Relaxed point defects in Al2Te2S (Cc)

Each is one defect in a periodic cell, named by the atoms that it adds and removes. Nearby atoms may have rearranged, and its site needn't be the most stable one. Unless it was free, the lattice is the bulk crystal's, which may come from another functional.

One interstitial Al atom (Al21S10Te20, charge +3), loosely relaxed in r2SCAN+rVV10:
51
Lattice="-8.1293 0 -6.7675 6.1058 -10.4791 -0.0115 -10.1882 -3.493 6.8021" pbc="T T T"
Al -4.111 -6.439 -4.361
Al -2.144 -9.731 -4.338
Al -8.347 -6.301 -4.309
Al -10.294 -2.943 -4.341
S -8.29 -4.027 -4.01
S -2.17 -7.513 -3.667
Te -4.354 -10.924 -3.515
Te -6.255 -7.709 -3.534
Te -4.349 -3.989 -3.531
Te -6.278 -0.72 -3.487
Al -4.156 -11.293 -0.883
Al -12.278 -10.941 -0.906
Al 0.104 -10.867 -0.85
Al -5.98 -7.368 -0.892
Al -4.156 -4.305 -0.879
Al -12.122 -3.842 -0.897
Al 1.828 -7.756 -0.82
Al -10.289 -7.677 -0.819
Te -6.326 -9.894 -0.165
S 1.941 -9.843 -0.199
Te -12.485 -6.384 -0.176
S -4.144 -6.392 -0.193
Te -0.328 -6.394 -0.179
S -10.268 -2.899 -0.195
Te -14.414 -2.727 -0.151
Te -2.186 -2.657 -0.188
S -10.404 -9.871 -0.054
Te -2.162 -9.731 -0.115
S -16.295 -6.388 -0.109
Te -8.24 -6.216 -0.126
Te -6.312 -2.918 -0.139
Al 0.12 -3.833 0.411
Al -10.556 -9.895 2.238
Al -8.114 -13.661 2.414
Al -6.155 -9.553 2.43
Al -12.393 -6.127 2.44
Al -1.956 -10.107 2.503
Al -8.055 -6.55 2.502
Al -6.277 -2.685 2.506
Te -4.262 -11.223 3.245
Te -8.34 -11.063 3.239
Te -4.259 -4.241 3.249
S -12.401 -4.08 3.245
Te -8.458 -4.053 3.25
S -0.197 -11.12 3.318
S -6.289 -7.566 3.313
Te -2.351 -7.594 3.313
Te -10.363 -7.578 3.389
Al -8.263 -4.335 5.88
Te -4.334 -13.434 6.619
Te -6.321 -9.658 6.585

One interstitial Al atom (Al21S10Te20, charge +2, atomic moments summing to 0.4 μB), loosely relaxed in r2SCAN+rVV10:
51
Lattice="-8.1293 0 -6.7675 6.1058 -10.4791 -0.0115 -10.1882 -3.493 6.8021" pbc="T T T"
Al -10.294 -2.898 -4.359
Al -2.029 -9.564 -4.335
Al -4.179 -6.428 -4.296
Al -8.375 -6.281 -4.337
S -8.301 -4.009 -4.039
Te -4.251 -10.887 -3.53
Te -6.327 -7.706 -3.51
S -2.342 -7.467 -3.465
Te -4.403 -3.948 -3.534
Te -6.231 -0.678 -3.478
Al -4.167 -11.256 -0.904
Al -12.241 -10.915 -0.946
Al -10.34 -7.648 -0.881
Al -6.026 -7.338 -0.875
Al -4.182 -4.281 -0.892
Al -12.15 -3.806 -0.878
Al 0.103 -10.846 -0.848
Al 1.907 -7.777 -0.777
Te -6.336 -9.871 -0.155
S -10.4 -9.823 -0.193
Te -12.522 -6.355 -0.203
S -4.192 -6.354 -0.172
Te -0.282 -6.39 -0.2
S -10.29 -2.859 -0.191
Te -2.184 -2.656 -0.218
Te -8.312 -13.172 -0.104
S 1.911 -9.849 -0.088
Te -14.417 -9.662 -0.128
Te -2.164 -9.713 -0.12
S -16.305 -6.382 -0.144
Te -8.289 -6.198 -0.137
Te -6.336 -2.898 -0.15
Al 0.117 -3.83 0.376
Al -10.57 -10.29 2.136
Al -12.347 -6.252 2.429
Al -8.008 -13.679 2.474
Al -1.926 -10.084 2.497
Al -6.127 -9.552 2.45
Al -8.131 -6.629 2.499
Al -6.311 -2.7 2.499
Te -4.218 -11.213 3.207
Te -2.392 -7.563 3.248
S -12.316 -4.201 3.245
Te -8.158 -11.125 3.345
S -0.178 -11.131 3.302
Te -10.37 -7.797 3.313
S -6.273 -7.529 3.251
Te -4.26 -4.196 3.26
Te -8.461 -4.107 3.279
Al -8.278 -4.301 5.922
Te -4.356 -13.402 6.632

S in place of one Al atom (Al19S11Te20, charge +3), loosely relaxed in r2SCAN+rVV10:
50
Lattice="-8.1293 0 -6.7675 6.1058 -10.4791 -0.0115 -10.1882 -3.493 6.8021" pbc="T T T"
Al -1.984 -9.246 -4.481
Al -4.129 -6.521 -4.336
Al -10.01 -3.269 -4.311
Al -8.25 -6.357 -4.229
Te -6.216 -7.91 -3.567
S -2.271 -7.36 -3.472
S -8.252 -4.284 -3.493
Te -4.421 -4.005 -3.498
Te -6.784 -0.827 -3.461
Te -3.596 -11.234 -3.334
Al 1.812 -7.654 -1.025
Al -12.204 -10.79 -0.923
Al 0.017 -10.83 -0.866
Al -10.248 -7.8 -0.872
Al -5.975 -7.41 -0.944
Al -4.166 -4.321 -0.852
Al -16.358 -4.314 -0.775
Al -12.026 -3.889 -0.763
S 1.976 -9.836 -0.741
Al 0.18 -3.95 -0.682
Al -4.082 -11.327 -0.627
Te -6.308 -9.944 -0.206
Te -12.45 -6.451 -0.179
S -10.386 -9.853 -0.105
Te -0.334 -6.456 -0.109
S -4.2 -6.389 -0.137
Te -8.225 -6.259 -0.128
Te -6.281 -2.869 -0.069
Te -2.127 -2.746 -0.141
Te -2.155 -9.685 0.047
S -16.362 -6.357 0.034
S -10.216 -2.941 0.026
Te -14.313 -2.784 0.171
Al -6.247 -9.524 2.431
Al -12.403 -6.445 2.413
Al -7.848 -6.512 2.474
S -13.962 -3.471 2.63
Al -6.257 -2.627 2.568
Al -2.062 -10.113 2.667
Te -8.761 -10.475 3.135
S -12.148 -4.264 3.066
S -6.061 -7.497 3.225
Te -4.416 -11.253 3.261
Te -2.345 -7.568 3.29
Te -8.4 -4.081 3.345
Te -10.009 -7.868 3.386
Te -4.201 -4.097 3.369
S -0.329 -11.159 3.544
Te -4.312 -13.33 6.591
Te -6.339 -9.679 6.612

S in place of one Al atom (Al19S11Te20, charge +2, atomic moments summing to 0.6 μB), relaxed in r2SCAN+rVV10:
50
Lattice="-8.1293 0 -6.7675 6.1058 -10.4791 -0.0115 -10.1882 -3.493 6.8021" pbc="T T T"
Al -1.957 -9.247 -4.475
Al -4.104 -6.508 -4.324
Al -8.237 -6.334 -4.266
Al -10.004 -3.263 -4.284
Te -6.206 -7.874 -3.55
S -2.254 -7.367 -3.465
S -8.244 -4.28 -3.48
Te -4.409 -3.986 -3.506
Te -6.722 -0.815 -3.478
Te -3.579 -11.226 -3.328
Al 1.865 -7.718 -1.042
Al -12.182 -10.788 -0.923
Al 0.027 -10.848 -0.851
Al -10.264 -7.792 -0.868
Al -5.987 -7.401 -0.921
Al -4.182 -4.314 -0.864
Al -12.037 -3.905 -0.751
Al 0.12 -3.91 -0.8
Al -4.081 -11.319 -0.64
S 1.972 -9.878 -0.57
Te -6.295 -9.937 -0.195
Te -12.464 -6.451 -0.16
S -10.356 -9.86 -0.128
S -4.203 -6.379 -0.136
Te -0.269 -6.439 -0.144
Te -8.244 -6.264 -0.112
Te -6.309 -2.888 -0.073
Te -2.162 -2.753 -0.097
Te -2.148 -9.681 0.031
S -16.412 -6.366 -0.01
S -10.234 -2.931 0.028
Te -14.328 -2.788 0.127
Al -6.275 -9.584 2.465
Al -7.98 -6.543 2.511
Al -12.347 -6.412 2.461
S -14.016 -3.422 2.607
Al -6.234 -2.623 2.566
Al -2.018 -10.088 2.654
Te -8.595 -10.746 3.149
S -12.226 -4.23 3.088
S -6.171 -7.532 3.235
Te -4.347 -11.232 3.257
Te -10.216 -7.739 3.342
Te -2.338 -7.548 3.282
Te -8.364 -4.048 3.331
Te -4.193 -4.11 3.379
S -0.25 -11.119 3.477
Al -8.237 -4.323 5.966
Te -4.303 -13.33 6.594
Te -6.319 -9.695 6.622

Te in place of one Al atom (Al19S10Te21, charge +3), loosely relaxed in r2SCAN+rVV10:
50
Lattice="-8.1293 0 -6.7675 6.1058 -10.4791 -0.0115 -10.1882 -3.493 6.8021" pbc="T T T"
Al -2.081 -9.29 -4.488
Al -4.105 -6.505 -4.326
Al -10.033 -3.29 -4.29
Al -8.245 -6.334 -4.224
Te -6.205 -7.873 -3.561
S -2.257 -7.387 -3.488
S -8.246 -4.265 -3.484
Te -4.379 -3.985 -3.503
Te -6.873 -0.871 -3.469
Te -3.728 -11.23 -3.348
Al 1.825 -7.65 -1.008
Al -0.066 -10.879 -0.877
Al -12.18 -10.804 -0.92
Al -10.248 -7.806 -0.868
Al -5.978 -7.4 -0.933
Al -4.157 -4.323 -0.863
S 1.93 -9.881 -0.822
Al -12.048 -3.904 -0.757
Al 0.168 -3.932 -0.718
Al -4.118 -11.33 -0.641
Te -6.324 -9.933 -0.198
S -10.359 -9.868 -0.115
Te -12.435 -6.46 -0.144
Te -0.315 -6.451 -0.108
S -4.191 -6.39 -0.142
Te -8.23 -6.258 -0.128
Te -6.293 -2.904 -0.08
Te -2.135 -2.757 -0.11
Te -2.189 -9.671 0.017
S -16.367 -6.356 0.011
S -10.235 -2.94 0.016
Te -14.342 -2.753 0.033
Al -6.207 -9.528 2.427
Al -7.882 -6.515 2.481
Al -12.318 -6.436 2.456
Al -2.017 -10.092 2.637
Al -6.222 -2.627 2.559
Te -7.945 -13.694 2.886
Te -8.674 -10.602 3.139
S -11.953 -4.326 3.215
Te -4.357 -11.232 3.251
Te -2.335 -7.56 3.289
S -6.102 -7.512 3.256
Te -8.357 -4.056 3.321
S -0.237 -11.109 3.44
Te -10.056 -7.837 3.376
Te -4.212 -4.147 3.371
Al -8.238 -4.317 5.966
Te -4.336 -13.349 6.57
Te -6.323 -9.691 6.613

Te in place of one Al atom (Al19S10Te21, charge +2, atomic moments summing to 0.6 μB), loosely relaxed in r2SCAN+rVV10:
50
Lattice="-8.1293 0 -6.7675 6.1058 -10.4791 -0.0115 -10.1882 -3.493 6.8021" pbc="T T T"
Al -2.181 -9.542 -4.347
Al -4.046 -6.588 -4.284
Al -8.261 -6.227 -4.223
Al -10.066 -3.146 -4.233
Te -4.191 -11.084 -3.47
Te -6.254 -7.793 -3.534
S -2.219 -7.534 -3.495
S -8.28 -4.164 -3.461
Te -4.324 -4.061 -3.504
Te -6.534 -0.888 -3.541
Al 1.85 -7.642 -1.008
Al -0.008 -10.911 -0.93
Al -12.15 -10.836 -0.876
Al -10.251 -7.813 -0.875
Al -5.997 -7.384 -0.899
Al -4.136 -4.331 -0.855
Al -4.146 -11.299 -0.807
S 1.968 -9.873 -0.797
Al -12.048 -3.9 -0.789
Al 0.147 -3.9 -0.756
Te -12.433 -6.454 -0.161
S -10.343 -9.861 -0.088
Te -6.313 -9.902 -0.143
Te -14.42 -9.723 -0.107
Te -2.157 -9.716 -0.052
S -4.192 -6.395 -0.124
Te -0.288 -6.421 -0.105
Te -8.252 -6.246 -0.106
Te -6.276 -2.919 -0.077
Te -2.141 -2.756 -0.095
S -16.354 -6.371 -0.041
S -10.259 -2.881 -0.036
Te -14.344 -2.76 0.015
Al -12.286 -6.455 2.445
Al -6.21 -9.532 2.476
Al -7.944 -6.515 2.51
Al -1.994 -10.102 2.581
Al -6.205 -2.642 2.563
Te -7.922 -13.641 2.895
Te -8.628 -10.617 3.163
Te -4.325 -11.213 3.277
Te -2.311 -7.567 3.273
S -6.152 -7.5 3.282
S -11.952 -4.4 3.259
Te -4.216 -4.196 3.347
Te -8.368 -4.031 3.313
S -0.23 -11.114 3.425
Te -10.132 -7.784 3.37
Al -8.256 -4.314 5.957
Te -4.311 -13.368 6.617

Al in place of one S atom (Al21S9Te20, charge +1), relaxed in r2SCAN+rVV10:
50
Lattice="-8.1293 0 -6.7675 6.1058 -10.4791 -0.0115 -10.1882 -3.493 6.8021" pbc="T T T"
Al -3.969 -6.496 -4.294
Al -8.269 -6.175 -4.256
Al -2.256 -9.616 -4.217
Al -10.14 -3.091 -4.157
Te -6.36 -0.715 -3.574
Te -4.374 -11.036 -3.486
Te -6.217 -7.671 -3.518
S -2.203 -7.546 -3.513
S -8.307 -4.102 -3.513
Te -4.358 -3.993 -3.453
Al 2.728 -10.395 -1.052
Al 0.263 -11.25 -0.906
Al -12.136 -10.782 -0.863
Al 2.26 -7.792 -0.944
Al -5.96 -7.42 -0.871
Al -4.068 -11.279 -0.845
Al -10.295 -7.814 -0.828
Al -4.231 -4.415 -0.827
Al 0.117 -3.963 -0.814
Al -12.149 -3.817 -0.832
Te -8.363 -13.181 -0.141
S -10.282 -9.889 -0.107
Te -6.229 -9.925 -0.132
Te -1.928 -9.862 -0.136
Te -14.289 -9.495 -0.11
S -4.109 -6.488 -0.138
Te -0.074 -6.518 -0.122
Te -8.256 -6.351 -0.067
Te -6.452 -3.19 -0.091
S -10.317 -2.865 -0.087
Te -2.221 -2.831 -0.054
S -16.459 -6.346 -0.036
Te -12.38 -6.285 0.061
Al -8.303 -13.365 2.48
Al -1.92 -10.092 2.516
Al -6.199 -9.602 2.495
Al -6.275 -2.728 2.529
Al -8.087 -6.595 2.568
Al -12.409 -6.056 2.718
S -0.124 -11.136 3.246
Te -8.433 -10.852 3.23
Te -4.223 -11.185 3.281
S -6.277 -7.57 3.336
Te -2.294 -7.567 3.28
Te -4.264 -4.266 3.33
Te -8.473 -4.064 3.281
Te -10.412 -7.632 3.364
S -12.653 -3.901 3.549
Al -8.337 -4.319 5.906
Te -4.424 -13.338 6.673

Al in place of one S atom (Al21S9Te20, charge +3), relaxed in r2SCAN+rVV10:
50
Lattice="-8.1293 0 -6.7675 6.1058 -10.4791 -0.0115 -10.1882 -3.493 6.8021" pbc="T T T"
Al -2.259 -9.634 -4.184
Al -4.004 -6.576 -4.208
Al -8.294 -6.163 -4.209
Al -10.146 -3.067 -4.095
S -8.276 -4.059 -3.556
Te -4.387 -11.014 -3.477
Te -6.271 -7.711 -3.497
S -2.165 -7.56 -3.517
Te -4.375 -4.034 -3.525
Te -6.319 -0.74 -3.534
Al 3.259 -10.743 -1.074
Al 0.182 -10.915 -0.933
Al -12.147 -10.76 -0.901
Al 1.969 -7.774 -0.922
Al -6.006 -7.395 -0.854
Al -4.284 -4.36 -0.907
Al 0.18 -3.93 -0.874
Al -4.124 -11.28 -0.824
Al -10.292 -7.776 -0.832
Al -12.151 -3.848 -0.844
Te -8.357 -13.176 -0.142
Te -6.275 -9.905 -0.087
S -10.34 -9.847 -0.07
Te -14.42 -9.718 -0.057
Te -2.042 -9.72 -0.102
Te -0.233 -6.469 -0.105
S -4.181 -6.393 -0.126
Te -8.256 -6.241 -0.097
S -10.323 -2.878 -0.095
Te -6.334 -2.891 -0.092
Te -2.222 -2.825 -0.074
Te -12.44 -6.355 -0.007
S -16.46 -6.323 0.034
Al -8.228 -13.488 2.454
Al -6.181 -9.611 2.538
Al -8.047 -6.578 2.52
Al -1.923 -10.043 2.562
Al -12.359 -6.225 2.631
Al -6.252 -2.651 2.577
Te -8.449 -4.047 3.24
Te -4.212 -11.21 3.275
S -0.131 -11.069 3.311
Te -8.41 -11.005 3.277
Te -10.324 -7.715 3.328
Te -2.335 -7.525 3.291
Te -4.273 -4.258 3.305
S -6.304 -7.592 3.385
S -12.532 -4.049 3.452
Al -8.259 -4.363 5.837
Te -4.383 -13.354 6.656

Al in place of one S atom (Al21S9Te20, charge -1), relaxed in r2SCAN+rVV10:
50
Lattice="-8.1293 0 -6.7675 6.1058 -10.4791 -0.0115 -10.1882 -3.493 6.8021" pbc="T T T"
Al -3.981 -6.545 -4.367
Al -2.18 -9.652 -4.284
Al -8.283 -6.144 -4.316
Al -10.121 -3.062 -4.241
Te -6.253 -7.677 -3.542
S -2.226 -7.585 -3.547
S -8.325 -4.094 -3.513
Te -4.325 -4.043 -3.538
Te -6.308 -0.724 -3.525
Te -4.316 -11.033 -3.433
Al -12.157 -10.797 -0.854
Al -10.277 -7.821 -0.879
Al -5.975 -7.411 -0.893
Al -4.247 -4.318 -0.887
Al -12.13 -3.853 -0.854
Al 0.057 -3.894 -0.863
Al -4.061 -11.336 -0.797
Al 0.322 -10.905 -0.834
Al 2.056 -7.968 -0.797
Te -14.353 -9.563 -0.153
S -4.154 -6.401 -0.189
Te -0.163 -6.421 -0.163
Te -6.439 -3.045 -0.183
S -10.286 -9.885 -0.139
Te -6.25 -9.926 -0.137
Te -2.059 -9.78 -0.116
Te -12.395 -6.367 -0.107
Te -8.261 -6.318 -0.108
Te -14.404 -2.74 -0.104
Te -2.229 -2.749 -0.107
S -10.327 -2.921 -0.029
Al 2.46 -10.204 0.472
Al -6.25 -2.703 2.426
Al -8.153 -13.532 2.526
Al -1.936 -10.076 2.492
Al -6.244 -9.671 2.499
Al -8.082 -6.596 2.529
Al -12.366 -6.131 2.541
S -0.136 -11.128 3.217
Te -2.285 -7.553 3.248
Te -8.409 -4.06 3.247
Te -4.206 -11.186 3.284
Te -8.368 -11.018 3.296
Te -10.367 -7.695 3.294
S -6.279 -7.605 3.269
Te -4.239 -4.22 3.277
S -12.478 -4.084 3.347
Al -8.292 -4.271 5.884
Te -4.343 -13.347 6.622
S -8.344 -6.322 6.665

Al in place of one S atom (Al21S9Te20, charge -3), loosely relaxed in r2SCAN+rVV10:
50
Lattice="-8.1293 0 -6.7675 6.1058 -10.4791 -0.0115 -10.1882 -3.493 6.8021" pbc="T T T"
Al -4 -6.563 -4.389
Al -8.262 -6.155 -4.374
Al -2.179 -9.686 -4.327
Al -10.113 -3.042 -4.276
S -2.237 -7.609 -3.59
Te -6.25 -7.684 -3.519
S -8.336 -4.108 -3.536
Te -4.321 -4.05 -3.53
Te -6.292 -0.686 -3.49
Te -4.355 -11.023 -3.445
Al -12.217 -10.806 -0.87
Al -10.274 -7.833 -0.888
Al -5.965 -7.327 -0.897
Al -4.245 -4.251 -0.864
Al -4.116 -11.308 -0.765
Al 0.516 -10.725 -0.775
Al 2.002 -8.239 -0.782
Al -12.092 -3.866 -0.833
Al 0.021 -3.897 -0.79
S -10.331 -9.902 -0.158
Te -6.324 -9.863 -0.166
Te -0.116 -6.44 -0.194
S -4.144 -6.336 -0.156
Te -6.404 -2.965 -0.16
Te -2.054 -9.834 -0.104
Te -12.421 -6.408 -0.148
Te -8.288 -6.283 -0.091
Te -14.341 -2.738 -0.087
Te -2.229 -2.65 -0.129
S -10.282 -2.927 -0.047
Al 2.583 -10.268 0.478
Al -6.246 -2.694 2.447
Al -1.919 -10.099 2.475
Al -6.308 -9.679 2.471
Al -8.109 -6.587 2.545
Al -12.358 -6.162 2.503
Al -8.119 -13.536 2.561
S -6.297 -7.608 3.244
Te -2.256 -7.57 3.239
S -12.378 -4.095 3.217
Te -4.236 -11.15 3.254
Te -8.399 -11.026 3.28
Te -10.372 -7.696 3.315
Te -4.219 -4.21 3.283
Te -8.383 -4.063 3.281
S -0.245 -11.195 3.397
Al -8.285 -4.229 5.942
Te -4.385 -13.375 6.58
Te -6.297 -9.634 6.606
S -8.361 -6.302 6.667

Al in place of one S atom (Al21S9Te20, charge +2, atomic moments summing to 0.4 μB), relaxed in r2SCAN+rVV10:
50
Lattice="-8.1293 0 -6.7675 6.1058 -10.4791 -0.0115 -10.1882 -3.493 6.8021" pbc="T T T"
Al -3.98 -6.526 -4.254
Al -2.263 -9.619 -4.196
Al -8.28 -6.165 -4.236
Al -10.15 -3.069 -4.139
Te -6.347 -0.737 -3.573
Te -4.383 -11.021 -3.472
Te -6.238 -7.682 -3.506
S -2.18 -7.547 -3.513
S -8.299 -4.073 -3.545
Te -4.367 -4.005 -3.486
Al 2.958 -10.566 -1.055
Al 0.216 -11.119 -0.94
Al -12.136 -10.762 -0.872
Al 2.153 -7.805 -0.912
Al -5.971 -7.411 -0.86
Al -4.257 -4.392 -0.865
Al -4.088 -11.28 -0.828
Al -10.287 -7.795 -0.831
Al 0.141 -3.947 -0.84
Al -12.157 -3.827 -0.844
Te -8.37 -13.173 -0.146
S -10.297 -9.866 -0.087
Te -6.246 -9.917 -0.104
Te -1.966 -9.798 -0.119
Te -14.343 -9.577 -0.083
Te -0.136 -6.506 -0.112
S -4.129 -6.446 -0.135
Te -8.248 -6.299 -0.08
Te -6.419 -3.071 -0.104
S -10.327 -2.873 -0.088
Te -2.236 -2.801 -0.074
S -16.467 -6.33 -0.002
Te -12.403 -6.316 0.024
Al -8.27 -13.429 2.462
Al -1.914 -10.068 2.541
Al -6.187 -9.61 2.522
Al -8.07 -6.589 2.549
Al -6.271 -2.699 2.543
Al -12.383 -6.135 2.674
Te -4.211 -11.193 3.286
S -0.117 -11.111 3.266
Te -8.414 -10.939 3.272
Te -10.373 -7.675 3.349
Te -2.309 -7.546 3.285
Te -4.269 -4.263 3.312
Te -8.469 -4.057 3.259
S -6.291 -7.583 3.363
S -12.599 -3.973 3.504
Al -8.318 -4.332 5.872
Te -4.425 -13.337 6.671

Al in place of one S atom (Al21S9Te20, charge -2, atomic moments summing to 0.2 μB), relaxed in r2SCAN+rVV10:
50
Lattice="-8.1293 0 -6.7675 6.1058 -10.4791 -0.0115 -10.1882 -3.493 6.8021" pbc="T T T"
Al -3.997 -6.556 -4.378
Al -2.178 -9.663 -4.307
Al -8.268 -6.153 -4.347
Al -10.121 -3.052 -4.268
S -2.233 -7.592 -3.57
Te -6.252 -7.682 -3.517
S -8.335 -4.102 -3.531
Te -4.327 -4.047 -3.536
Te -6.302 -0.701 -3.511
Te -4.33 -11.027 -3.443
Al -12.18 -10.804 -0.858
Al -10.272 -7.826 -0.883
Al -5.966 -7.362 -0.889
Al -4.24 -4.282 -0.874
Al -4.075 -11.323 -0.792
Al 0.424 -10.813 -0.797
Al 2.04 -8.114 -0.79
Al -12.114 -3.863 -0.849
Al 0.035 -3.895 -0.831
Te -14.386 -9.604 -0.16
S -4.143 -6.365 -0.169
Te -0.134 -6.423 -0.178
Te -6.426 -3.007 -0.181
S -10.304 -9.892 -0.146
Te -6.262 -9.891 -0.142
Te -2.057 -9.809 -0.102
Te -12.408 -6.389 -0.129
Te -8.273 -6.297 -0.094
Te -14.377 -2.746 -0.104
Te -2.225 -2.692 -0.123
S -10.31 -2.921 -0.042
Al 2.477 -10.208 0.498
Al -6.251 -2.7 2.431
Al -8.142 -13.528 2.53
Al -1.926 -10.094 2.493
Al -6.272 -9.671 2.493
Al -8.102 -6.6 2.54
Al -12.367 -6.147 2.52
Te -2.267 -7.564 3.244
Te -4.224 -11.168 3.272
S -0.207 -11.179 3.34
Te -8.384 -11.017 3.286
Te -10.377 -7.702 3.304
S -6.289 -7.603 3.263
Te -4.232 -4.217 3.276
S -12.434 -4.087 3.27
Te -8.397 -4.069 3.251
Al -8.288 -4.257 5.901
Te -4.345 -13.361 6.604
S -8.348 -6.318 6.659

Al in place of one Te atom (Al21S10Te19, charge +1), loosely relaxed in r2SCAN+rVV10:
50
Lattice="-8.1293 0 -6.7675 6.1058 -10.4791 -0.0115 -10.1882 -3.493 6.8021" pbc="T T T"
Al -2.318 -9.916 -4.398
Al -8.197 -6.118 -4.287
Al -10.149 -3.16 -4.283
Al -3.916 -6.706 -3.996
Te -4.567 -11.136 -3.731
S -8.331 -4.096 -3.468
Te -4.309 -4.132 -3.518
Te -6.278 -7.729 -3.441
Te -6.453 -0.771 -3.36
S -2.222 -8.005 -3.192
Al -1.748 -9.894 -1.288
Al -4.009 -11.18 -1.112
Al -10.301 -7.569 -1.009
Al -4.236 -4.23 -0.873
Al 0.114 -3.964 -0.929
S -10.158 -9.878 -0.8
Al 2.104 -7.781 -0.795
Al -6.034 -7.354 -0.816
Al -12.093 -3.784 -0.822
Te -6.232 -9.886 -0.163
S -10.273 -2.748 -0.199
Te -0.125 -6.486 -0.14
Te -12.445 -6.351 -0.108
S -4.215 -6.314 -0.149
Te -8.27 -6.155 -0.107
Te -2.127 -2.838 -0.147
Te -6.309 -2.726 -0.127
S 2.237 -9.826 -0.045
Te -14.413 -2.792 0.014
Te -14.195 -9.746 0.118
Al 0.153 -10.462 0.341
Al -6.224 -9.654 2.464
Al -8.07 -6.588 2.518
Al -6.281 -2.741 2.465
Al -12.368 -6.174 2.554
Al -8.233 -13.61 2.673
S -0.163 -10.937 2.741
Te -2.342 -7.422 3.103
Te -4.226 -11.268 3.174
Te -10.345 -7.75 3.23
S -6.28 -7.614 3.278
Te -4.301 -4.231 3.327
Te -8.436 -4.055 3.285
Te -8.33 -11.044 3.356
S -12.506 -4.147 3.374
Al -1.99 -9.957 3.617
Al -4.056 -10.974 5.796
Al -8.202 -4.385 5.915
Te -4.258 -13.458 6.554
S -8.276 -6.453 6.647

Al in place of one Te atom (Al21S10Te19, charge +3), loosely relaxed in r2SCAN+rVV10:
50
Lattice="-8.1293 0 -6.7675 6.1058 -10.4791 -0.0115 -10.1882 -3.493 6.8021" pbc="T T T"
Al -2.203 -9.803 -4.248
Al -4.129 -6.672 -4.243
Al -8.351 -6.247 -4.241
Al -10.044 -3.146 -4.143
Te -4.393 -11.062 -3.608
Te -6.356 -7.833 -3.515
S -8.214 -4.183 -3.519
Te -4.343 -4.193 -3.481
Te -6.296 -0.79 -3.492
S -2.298 -7.71 -3.336
Al -4.6 -0.907 -1.402
Al -2.784 -8.38 -1.087
Al -4.062 -10.871 -0.971
Al 1.991 -7.88 -0.914
Al -10.369 -7.598 -0.894
Al -6.227 -7.476 -0.896
Al -4.083 -4.484 -0.86
Al 0.14 -4.013 -0.9
Al -11.883 -3.62 -0.797
S -10.294 -9.884 -0.612
S -4.204 -6.672 -0.193
Te -6.058 -2.886 -0.176
S -10.076 -2.497 -0.178
Te -12.312 -13.475 -0.077
Te -6.423 -9.943 -0.119
Te -0.277 -6.63 -0.148
Te -8.305 -6.13 -0.091
Te -14.314 -2.752 -0.1
Te -14.383 -9.708 -0.045
Te -12.381 -6.157 0.036
Te -2.103 -2.965 -0.045
S 1.971 -9.833 0.052
Al -8.229 -13.532 2.477
Al -6.211 -9.647 2.52
Al -8.039 -6.562 2.545
Al -6.168 -2.632 2.525
Al -12.408 -6.227 2.687
S -0.108 -10.974 3.025
Te -4.266 -11.32 3.23
Te -2.427 -7.54 3.228
Te -8.399 -11.033 3.28
Te -10.33 -7.721 3.276
S -6.253 -7.597 3.297
Te -8.349 -4.032 3.269
Te -4.192 -4.197 3.399
Al -1.953 -10.098 3.788
S -12.909 -4.285 3.794
Al -4.158 -10.996 5.843
Al -8.137 -4.423 5.901
S -8.237 -6.503 6.642

Al in place of one Te atom (Al21S10Te19, charge +5), loosely relaxed in r2SCAN+rVV10:
50
Lattice="-8.1293 0 -6.7675 6.1058 -10.4791 -0.0115 -10.1882 -3.493 6.8021" pbc="T T T"
Al -4.206 -6.743 -4.432
Al -8.398 -6.23 -4.178
Al -10.071 -3.173 -4.171
Al -2.024 -9.94 -4.124
Te -6.38 -7.867 -3.576
S -2.263 -7.699 -3.618
Te -4.314 -11.091 -3.521
S -8.211 -4.156 -3.54
Te -6.043 -0.946 -3.521
Te -3.766 -4.428 -3.17
Al -2.472 -6.422 -1.75
Al 0.842 -11.241 -1.052
Al 1.943 -7.859 -1.053
Al -4.701 -11.591 -1.024
Al -6.101 -7.484 -0.979
Al -10.319 -7.692 -0.895
Al -12.163 -4.048 -0.89
Al 0.089 -3.774 -0.913
S -10.29 -9.962 -0.551
Al -4.311 -4.277 -0.543
Te -0.258 -6.374 -0.217
S -4.156 -6.537 -0.148
Te -8.225 -6.258 -0.074
S -10.351 -3.018 -0.129
Te -6.457 -2.887 -0.056
Te -14.355 -2.799 -0.144
Te -12.426 -13.465 0.043
Te -6.355 -9.906 -0.039
Te -12.502 -6.504 -0.01
S -16.449 -6.375 0.01
Te -2.227 -2.76 -0.031
S 1.807 -9.716 0.114
Al -7.961 -13.612 2.436
Al -12.064 -6.087 2.542
Al -6.127 -9.715 2.616
Al -7.86 -6.596 2.577
Al -6.249 -2.67 2.653
Te -8.387 -11.095 3.169
S 0.003 -11.047 3.231
Te -2.391 -7.624 3.225
Te -4.236 -4.31 3.24
Te -4.201 -11.404 3.271
Te -10.142 -7.714 3.271
Te -8.394 -4.098 3.292
S -6.103 -7.651 3.352
S -12.419 -4.16 3.503
Al -1.902 -10.173 3.86
Al -4.182 -11.005 5.883
Al -8.249 -4.347 5.931
Te -6.352 -9.668 6.603
